Relaxed structures from a DFT study of Cu substituting for W at the (103)[010] symmetric tilt grain boundary in C11b WSi2

They can include metastable forms and reference structures, such as a clean host or a free molecule. Learned potentials proposed many of the starting structures, and made any amorphous part.

A periodic cell (CuSi140W69), relaxed in r2SCAN with the first 15 atoms held:
210
Lattice="8.029 -6.1993 0 8.029 6.1993 0 0 0 28.3494" pbc="T T T"
Si 8.029 -5.702 0
W 6.423 -3.681 0
W 9.635 -3.681 0
Si 4.817 -1.635 0
Si 8.029 -1.635 0
Si 11.241 -1.635 0
Si 3.212 0.497 0
Si 6.423 0.497 0
Si 9.635 0.497 0
Si 12.846 0.497 0
W 4.817 2.518 0
W 8.029 2.518 0
W 11.241 2.518 0
Si 6.423 4.564 0
Si 9.635 4.564 0
Si 8.03 -4.107 2.028
Si 3.212 -2.024 2.026
Si 6.424 -2.024 2.026
Si 9.636 -2.024 2.026
Si 12.847 -2.024 2.026
W 1.607 0.031 2.043
W 4.818 0.031 2.043
W 8.03 0.031 2.043
W 11.241 0.031 2.043
W 14.453 0.031 2.043
Si 3.212 2.092 2.028
Si 6.424 2.092 2.028
Si 9.635 2.092 2.028
Si 12.847 2.092 2.028
Si 8.03 4.175 2.025
Si 3.212 -0.396 4.048
Si 6.424 -0.396 4.048
Si 9.636 -0.396 4.048
Si 12.848 -0.396 4.048
Si 8.03 5.803 4.048
Si 6.424 -4.512 4.061
Si 9.636 -4.512 4.061
W 4.818 -2.453 4.051
W 8.03 -2.453 4.052
W 11.242 -2.453 4.051
Si 4.818 1.687 4.062
Si 8.03 1.687 4.062
Si 11.242 1.687 4.062
W 6.424 3.747 4.052
W 9.635 3.747 4.052
W 8.03 -4.946 6.076
Si 6.423 -2.886 6.062
Si 9.636 -2.886 6.062
Si 1.608 -0.806 6.083
Si 4.819 -0.806 6.083
Si 8.03 -0.805 6.082
Si 11.241 -0.806 6.083
Si 14.452 -0.806 6.083
W 3.212 1.254 6.074
W 6.424 1.253 6.076
W 9.636 1.253 6.077
W 12.847 1.254 6.074
Si 4.818 3.314 6.064
Si 8.03 3.315 6.064
Si 11.242 3.314 6.064
Si 4.821 -3.3 8.108
Si 8.03 -3.295 8.101
Si 11.238 -3.3 8.107
W 3.214 -1.238 8.097
W 6.422 -1.239 8.091
W 9.637 -1.239 8.091
W 12.846 -1.238 8.097
Si 1.607 0.82 8.088
Si 4.816 0.822 8.085
Si 8.03 0.818 8.087
Si 11.244 0.822 8.085
Si 14.452 0.82 8.088
Si 6.423 2.898 8.109
Si 9.636 2.898 8.109
W 8.03 4.96 8.096
Si 8.029 -5.795 10.11
W 6.434 -3.73 10.125
W 9.626 -3.73 10.125
Si 4.824 -1.673 10.113
Si 8.03 -1.665 10.104
Si 11.235 -1.673 10.113
Si 3.221 0.407 10.127
Si 6.414 0.412 10.115
Si 9.646 0.412 10.115
Si 12.838 0.407 10.127
W 4.815 2.47 10.116
W 8.03 2.458 10.133
W 11.245 2.47 10.116
Si 6.422 4.522 10.109
Si 9.637 4.521 10.109
Si 8.03 -4.202 12.131
Si 3.229 -2.072 12.143
Si 6.431 -2.058 12.141
Si 9.629 -2.057 12.14
Si 12.83 -2.072 12.143
W 1.606 -0.017 12.119
W 4.826 -0.013 12.132
W 8.03 0.013 12.105
W 11.234 -0.013 12.131
W 14.454 -0.017 12.119
Si 3.216 2.04 12.143
Si 12.843 2.04 12.143
Si 6.406 2.049 12.153
Si 9.653 2.049 12.153
Si 8.03 4.122 12.151
Si 6.36 -4.633 14.175
Si 9.698 -4.633 14.175
Cu 8.028 -2.844 14.175
W 4.846 -2.506 14.175
W 11.212 -2.506 14.175
Si 6.583 -0.574 14.175
Si 9.475 -0.574 14.175
Si 3.228 -0.473 14.175
Si 12.83 -0.473 14.175
Si 4.819 1.635 14.175
Si 11.238 1.635 14.175
Si 8.029 1.674 14.175
W 6.404 3.711 14.175
W 9.654 3.712 14.175
Si 8.028 5.727 14.175
Si 8.028 -4.202 16.219
Si 3.228 -2.071 16.207
Si 6.429 -2.058 16.209
Si 9.628 -2.058 16.21
Si 12.829 -2.072 16.207
W 1.604 -0.017 16.231
W 4.824 -0.013 16.218
W 8.028 0.014 16.244
W 11.233 -0.013 16.218
W 14.452 -0.017 16.231
Si 3.215 2.04 16.207
Si 6.405 2.049 16.197
Si 9.652 2.049 16.197
Si 12.842 2.04 16.207
Si 8.028 4.123 16.2
Si 8.028 -5.795 18.239
W 6.432 -3.73 18.225
W 9.625 -3.73 18.225
Si 4.823 -1.673 18.237
Si 8.028 -1.665 18.246
Si 11.234 -1.673 18.237
Si 3.22 0.407 18.223
Si 6.412 0.412 18.235
Si 9.645 0.412 18.235
Si 12.837 0.408 18.223
W 4.814 2.47 18.234
W 8.029 2.458 18.217
W 11.243 2.47 18.234
Si 6.421 4.521 18.241
Si 9.636 4.522 18.241
Si 4.82 -3.3 20.242
Si 8.029 -3.295 20.248
Si 11.237 -3.3 20.242
Si 6.422 2.898 20.241
Si 9.635 2.898 20.241
W 3.212 -1.238 20.253
W 6.421 -1.238 20.259
W 9.636 -1.238 20.259
W 12.845 -1.238 20.253
Si 1.606 0.82 20.262
Si 4.814 0.822 20.264
Si 8.029 0.818 20.263
Si 11.243 0.822 20.264
Si 14.451 0.82 20.262
W 8.029 4.96 20.254
W 8.028 -4.946 22.273
Si 6.422 -2.886 22.288
Si 9.635 -2.886 22.288
Si 1.606 -0.806 22.266
Si 4.817 -0.806 22.267
Si 8.028 -0.805 22.268
Si 11.24 -0.806 22.267
Si 14.45 -0.806 22.266
W 3.211 1.254 22.276
W 6.423 1.253 22.273
W 9.634 1.253 22.273
W 12.846 1.254 22.276
Si 4.816 3.314 22.286
Si 8.028 3.315 22.286
Si 11.24 3.314 22.286
Si 6.423 -4.512 24.288
Si 9.634 -4.512 24.288
W 4.816 -2.453 24.298
W 8.029 -2.453 24.297
W 11.241 -2.453 24.298
Si 3.211 -0.396 24.302
Si 6.422 -0.396 24.302
Si 9.635 -0.396 24.302
Si 12.846 -0.396 24.302
Si 4.817 1.688 24.287
Si 8.028 1.687 24.287
Si 11.24 1.688 24.287
W 6.423 3.747 24.297
W 9.634 3.747 24.297
Si 8.028 5.803 24.301
Si 8.029 -4.107 26.322
Si 3.211 -2.024 26.324
Si 6.423 -2.024 26.324
Si 9.635 -2.024 26.324
Si 12.846 -2.024 26.324
W 1.604 0.031 26.307
W 4.816 0.031 26.306
W 8.028 0.031 26.306
W 11.239 0.031 26.307
W 14.45 0.031 26.307
Si 3.211 2.092 26.321
Si 6.423 2.093 26.321
Si 9.634 2.093 26.321
Si 12.846 2.092 26.321
Si 8.029 4.175 26.324

A periodic cell (CuSi140W69), relaxed in r2SCAN with the first 15 atoms held:
210
Lattice="8.029 -6.1993 0 8.029 6.1993 0 0 0 28.3494" pbc="T T T"
Si 8.029 -5.702 0
W 6.423 -3.681 0
W 9.635 -3.681 0
Si 4.817 -1.635 0
Si 8.029 -1.635 0
Si 11.241 -1.635 0
Si 3.212 0.497 0
Si 6.423 0.497 0
Si 9.635 0.497 0
Si 12.846 0.497 0
W 4.817 2.518 0
W 8.029 2.518 0
W 11.241 2.518 0
Si 6.423 4.564 0
Si 9.635 4.564 0
Si 8.028 -4.105 2.028
Si 3.211 -2.022 2.025
Si 6.422 -2.021 2.025
Si 9.634 -2.021 2.025
Si 12.845 -2.022 2.026
W 1.603 0.033 2.046
W 4.815 0.033 2.045
W 8.027 0.033 2.046
W 11.239 0.033 2.045
W 14.451 0.033 2.046
Si 3.21 2.094 2.028
Si 6.422 2.094 2.028
Si 9.634 2.094 2.028
Si 12.846 2.094 2.028
Si 8.028 4.177 2.026
Si 3.21 -0.393 4.049
Si 6.422 -0.394 4.048
Si 9.634 -0.394 4.048
Si 12.846 -0.393 4.049
Si 8.028 5.806 4.05
Si 6.422 -4.509 4.063
Si 9.633 -4.509 4.063
W 4.816 -2.449 4.053
W 8.028 -2.449 4.055
W 11.239 -2.449 4.052
Si 4.816 1.69 4.063
Si 8.027 1.691 4.062
Si 11.239 1.69 4.063
W 6.422 3.75 4.054
W 9.633 3.75 4.054
W 8.027 -4.941 6.082
Si 6.421 -2.882 6.063
Si 9.633 -2.882 6.063
Si 1.604 -0.805 6.086
Si 4.815 -0.803 6.083
Si 8.027 -0.8 6.082
Si 11.239 -0.803 6.083
Si 14.45 -0.805 6.086
W 3.207 1.259 6.079
W 6.42 1.256 6.076
W 9.634 1.256 6.076
W 12.847 1.259 6.079
Si 4.812 3.318 6.062
Si 8.027 3.316 6.063
Si 11.242 3.318 6.063
Si 4.817 -3.295 8.112
Si 8.027 -3.301 8.109
Si 11.236 -3.295 8.112
W 3.213 -1.236 8.095
W 6.425 -1.231 8.105
W 9.629 -1.231 8.105
W 12.84 -1.236 8.095
Si 1.602 0.821 8.092
Si 4.809 0.824 8.083
Si 8.027 0.829 8.089
Si 11.244 0.824 8.083
Si 14.451 0.821 8.092
Si 6.416 2.905 8.101
Si 9.638 2.905 8.101
W 8.027 4.957 8.101
Si 8.026 -5.794 10.128
W 6.43 -3.723 10.132
W 9.623 -3.723 10.131
Si 4.818 -1.668 10.12
Si 8.026 -1.686 10.081
Si 11.235 -1.668 10.12
Si 3.203 0.418 10.115
Si 6.381 0.434 10.102
Si 9.672 0.434 10.102
Si 12.85 0.418 10.115
W 4.803 2.471 10.119
W 8.026 2.471 10.114
W 11.249 2.47 10.119
Si 6.413 4.525 10.11
Si 9.639 4.525 10.111
Cu 8.027 0.07 11.844
W 1.626 -0.022 12.122
W 14.427 -0.022 12.121
Si 6.44 2.028 12.149
Si 8.027 4.128 12.141
Si 8.026 -4.17 12.165
Si 3.208 -2.09 12.153
Si 6.452 -2.063 12.179
Si 9.601 -2.064 12.18
Si 12.845 -2.09 12.153
W 4.835 -0.017 12.151
W 11.218 -0.017 12.152
Si 3.201 2.048 12.151
Si 9.611 2.028 12.15
Si 12.851 2.048 12.151
Si 6.416 -4.58 14.176
Si 9.638 -4.58 14.177
W 8.027 -2.556 14.197
W 4.804 -2.524 14.182
W 11.249 -2.524 14.182
Si 3.212 -0.485 14.185
Si 6.378 -0.504 14.186
Si 9.676 -0.504 14.185
Si 12.841 -0.485 14.185
Si 4.814 1.634 14.189
Si 11.239 1.635 14.189
Si 8.027 1.683 14.157
W 6.427 3.697 14.17
W 9.627 3.698 14.17
Si 8.027 5.725 14.176
W 8.028 -0.014 16.094
Si 8.027 -4.179 16.2
Si 3.206 -2.088 16.209
Si 6.411 -2.098 16.201
Si 9.643 -2.098 16.202
Si 12.848 -2.088 16.209
W 1.604 -0.03 16.224
W 4.816 -0.033 16.247
W 11.24 -0.032 16.247
W 14.451 -0.029 16.224
Si 3.21 2.023 16.21
Si 6.421 2.036 16.199
Si 9.633 2.036 16.199
Si 12.844 2.023 16.21
Si 8.027 4.114 16.208
Si 8.027 -5.797 18.23
W 6.424 -3.736 18.23
W 9.631 -3.736 18.23
Si 4.813 -1.684 18.244
Si 8.027 -1.679 18.23
Si 11.241 -1.684 18.244
Si 3.207 0.4 18.232
Si 6.416 0.403 18.223
Si 9.639 0.403 18.223
Si 12.848 0.4 18.232
W 8.027 2.448 18.224
W 4.818 2.457 18.229
W 11.237 2.456 18.23
Si 6.42 4.517 18.244
Si 9.634 4.517 18.244
Si 4.815 -3.307 20.242
Si 8.028 -3.307 20.242
Si 11.24 -3.307 20.242
W 6.428 -1.245 20.247
W 9.628 -1.245 20.247
Si 6.423 2.891 20.242
Si 9.632 2.891 20.242
W 3.209 -1.246 20.257
W 12.846 -1.246 20.258
Si 1.604 0.813 20.264
Si 4.817 0.811 20.261
Si 8.028 0.813 20.26
Si 11.238 0.811 20.261
Si 14.451 0.813 20.264
W 8.028 4.952 20.253
W 8.028 -4.951 22.272
Si 6.423 -2.89 22.285
Si 9.633 -2.89 22.285
Si 1.605 -0.812 22.267
Si 4.817 -0.811 22.265
Si 8.028 -0.81 22.266
Si 11.239 -0.811 22.265
Si 14.451 -0.812 22.267
W 3.21 1.248 22.273
W 6.422 1.248 22.273
W 9.633 1.248 22.272
W 12.845 1.248 22.273
Si 4.816 3.309 22.286
Si 8.028 3.308 22.286
Si 11.24 3.309 22.286
Si 6.423 -4.515 24.287
Si 9.635 -4.516 24.287
W 4.817 -2.456 24.297
W 8.028 -2.456 24.296
W 11.239 -2.456 24.297
Si 3.211 -0.399 24.301
Si 6.423 -0.4 24.3
Si 9.634 -0.4 24.3
Si 12.845 -0.4 24.301
Si 4.817 1.684 24.286
Si 8.028 1.684 24.287
Si 11.24 1.684 24.286
W 6.423 3.743 24.297
W 9.634 3.743 24.297
Si 8.028 5.8 24.301
Si 8.029 -4.109 26.32
Si 3.212 -2.026 26.323
Si 6.423 -2.025 26.323
Si 9.635 -2.025 26.323
Si 12.846 -2.026 26.323
W 1.605 0.029 26.306
W 4.817 0.029 26.306
W 8.029 0.029 26.306
W 11.24 0.029 26.306
W 14.452 0.029 26.306
Si 3.211 2.09 26.32
Si 6.423 2.09 26.32
Si 9.635 2.09 26.32
Si 12.846 2.091 26.32
Si 8.029 4.174 26.323

A slab (CuSi140W69), relaxed in r2SCAN with the first 15 atoms held:
210
Lattice="8.029 -6.1993 0 8.029 6.1993 0 0 0 39.41" pbc="T T F"
Si 8.028 -5.709 20.717
W 6.422 -3.69 20.716
W 9.634 -3.69 20.716
Si 4.816 -1.646 20.717
Si 8.028 -1.646 20.717
Si 11.24 -1.646 20.717
Si 3.211 0.49 20.717
Si 6.422 0.49 20.717
Si 9.634 0.49 20.717
Si 12.845 0.49 20.717
W 4.816 2.509 20.716
W 8.028 2.509 20.716
W 11.24 2.509 20.716
Si 6.422 4.553 20.717
Si 9.634 4.553 20.717
Si 3.218 -0.509 6.494
Si 6.43 -0.509 6.494
Si 9.641 -0.509 6.494
Si 12.853 -0.509 6.494
Si 8.036 5.691 6.494
Si 6.422 -4.495 6.585
Si 9.633 -4.495 6.585
Si 4.816 1.705 6.585
Si 8.027 1.705 6.585
Si 11.239 1.705 6.585
W 4.823 -2.532 6.667
W 8.034 -2.532 6.667
W 11.246 -2.532 6.667
W 6.428 3.667 6.667
W 9.64 3.667 6.667
W 1.608 -0.01 8.549
W 4.82 -0.01 8.549
W 8.032 -0.01 8.549
W 11.243 -0.01 8.549
W 14.455 -0.01 8.549
Si 8.032 -4.152 8.562
Si 3.215 -2.098 8.56
Si 6.427 -2.098 8.56
Si 9.638 -2.098 8.56
Si 12.85 -2.098 8.56
Si 3.215 2.047 8.562
Si 6.426 2.047 8.562
Si 9.638 2.047 8.562
Si 12.85 2.047 8.562
Si 8.033 4.102 8.56
Si 8.032 -5.789 10.57
W 6.426 -3.73 10.617
W 9.637 -3.73 10.617
Si 4.82 -1.666 10.594
Si 8.032 -1.666 10.594
Si 11.243 -1.666 10.594
Si 3.214 0.41 10.57
Si 6.426 0.41 10.57
Si 9.638 0.41 10.57
Si 12.849 0.41 10.57
W 4.82 2.469 10.617
W 8.032 2.469 10.617
W 11.243 2.469 10.617
Si 6.426 4.533 10.594
Si 9.638 4.533 10.594
Si 4.82 -3.307 12.606
Si 8.032 -3.307 12.606
Si 11.243 -3.307 12.606
W 3.214 -1.245 12.619
W 6.426 -1.245 12.619
W 9.637 -1.245 12.619
W 12.849 -1.245 12.619
Si 1.608 0.815 12.619
Si 4.82 0.815 12.619
Si 8.031 0.815 12.619
Si 11.243 0.815 12.619
Si 14.455 0.815 12.619
Si 6.426 2.892 12.606
Si 9.637 2.892 12.606
W 8.032 4.955 12.619
W 8.031 -4.953 14.645
Si 6.425 -2.893 14.649
Si 9.637 -2.893 14.649
Si 1.608 -0.812 14.627
Si 4.82 -0.812 14.627
Si 8.031 -0.812 14.627
Si 11.243 -0.812 14.627
Si 14.454 -0.812 14.627
W 3.214 1.246 14.644
W 6.426 1.246 14.644
W 9.637 1.246 14.644
W 12.849 1.246 14.644
Si 4.82 3.307 14.649
Si 8.031 3.307 14.649
Si 11.243 3.307 14.649
Si 6.425 -4.522 16.651
Si 9.637 -4.522 16.651
W 4.819 -2.461 16.666
W 8.031 -2.461 16.666
W 11.242 -2.461 16.666
Si 3.213 -0.406 16.667
Si 6.425 -0.406 16.667
Si 9.637 -0.406 16.667
Si 12.848 -0.406 16.667
Si 4.819 1.677 16.651
Si 8.031 1.677 16.651
Si 11.243 1.677 16.651
W 6.425 3.739 16.666
W 9.637 3.739 16.666
Si 8.031 5.793 16.667
Si 8.03 -4.115 18.687
Si 3.213 -2.034 18.689
Si 6.424 -2.034 18.689
Si 9.636 -2.034 18.689
Si 12.848 -2.034 18.689
W 1.608 0.023 18.678
W 4.82 0.023 18.677
W 8.031 0.023 18.678
W 11.243 0.023 18.677
W 14.455 0.023 18.678
Si 3.213 2.084 18.687
Si 6.424 2.084 18.687
Si 9.636 2.084 18.687
Si 12.848 2.084 18.687
Si 8.03 4.165 18.69
Si 8.026 -4.115 22.747
Si 3.209 -2.035 22.745
Si 6.421 -2.034 22.744
Si 9.632 -2.034 22.744
Si 12.844 -2.035 22.745
Si 3.209 2.084 22.747
Si 6.421 2.084 22.747
Si 9.632 2.084 22.747
Si 12.844 2.084 22.747
Si 8.026 4.164 22.745
W 1.601 0.023 22.756
W 4.813 0.022 22.754
W 8.024 0.022 22.756
W 11.236 0.022 22.754
W 14.448 0.023 22.756
Si 6.42 -4.52 24.782
Si 9.633 -4.519 24.782
W 4.816 -2.46 24.765
W 8.027 -2.459 24.768
W 11.238 -2.46 24.765
Si 3.209 -0.404 24.767
Si 6.421 -0.404 24.768
Si 9.633 -0.404 24.768
Si 12.844 -0.404 24.767
Si 4.817 1.68 24.784
Si 8.027 1.68 24.784
Si 11.237 1.679 24.784
W 6.421 3.738 24.765
W 9.633 3.738 24.765
Si 8.027 5.795 24.766
W 8.027 -4.948 26.792
Si 6.422 -2.89 26.788
Si 9.632 -2.89 26.788
Si 1.604 -0.818 26.806
Si 4.817 -0.813 26.806
Si 8.027 -0.809 26.805
Si 11.237 -0.813 26.806
Si 14.45 -0.818 26.806
W 6.422 1.246 26.795
W 9.632 1.246 26.795
W 3.21 1.251 26.789
W 12.843 1.251 26.789
Si 4.815 3.308 26.787
Si 8.027 3.306 26.789
Si 11.239 3.308 26.787
Si 4.813 -3.293 28.834
Si 8.027 -3.299 28.829
Si 11.241 -3.293 28.834
W 3.212 -1.237 28.788
W 6.43 -1.229 28.813
W 9.624 -1.229 28.813
W 12.842 -1.237 28.788
Si 1.605 0.824 28.81
Si 4.81 0.825 28.816
Si 8.027 0.82 28.834
Si 11.245 0.825 28.816
Si 14.449 0.823 28.81
Si 6.424 2.894 28.845
Si 9.631 2.894 28.844
W 8.027 4.95 28.794
Si 8.027 -5.795 30.837
W 6.43 -3.713 30.842
W 9.625 -3.713 30.842
Si 8.027 -1.711 30.847
Si 3.215 0.393 30.846
Si 12.839 0.393 30.847
Si 6.417 4.549 30.838
Si 9.637 4.55 30.838
Si 4.822 -1.669 30.859
Si 11.232 -1.67 30.86
Si 6.382 0.418 30.852
Si 9.674 0.419 30.851
W 4.814 2.479 30.853
W 8.028 2.458 30.901
W 11.241 2.48 30.853
Cu 8.029 -0.005 32.546
W 1.592 -0.02 32.725
W 14.464 -0.02 32.725
Si 3.129 -1.998 32.838
Si 12.92 -1.999 32.84
W 4.815 -0.044 32.761
W 11.24 -0.045 32.762
Si 8.029 4.207 32.8
Si 8.026 -4.102 32.921
Si 6.276 -2.117 32.907
Si 9.77 -2.115 32.903
Si 3.196 1.961 32.932
Si 6.316 2.01 32.939
Si 9.743 2.01 32.942
Si 12.861 1.959 32.933
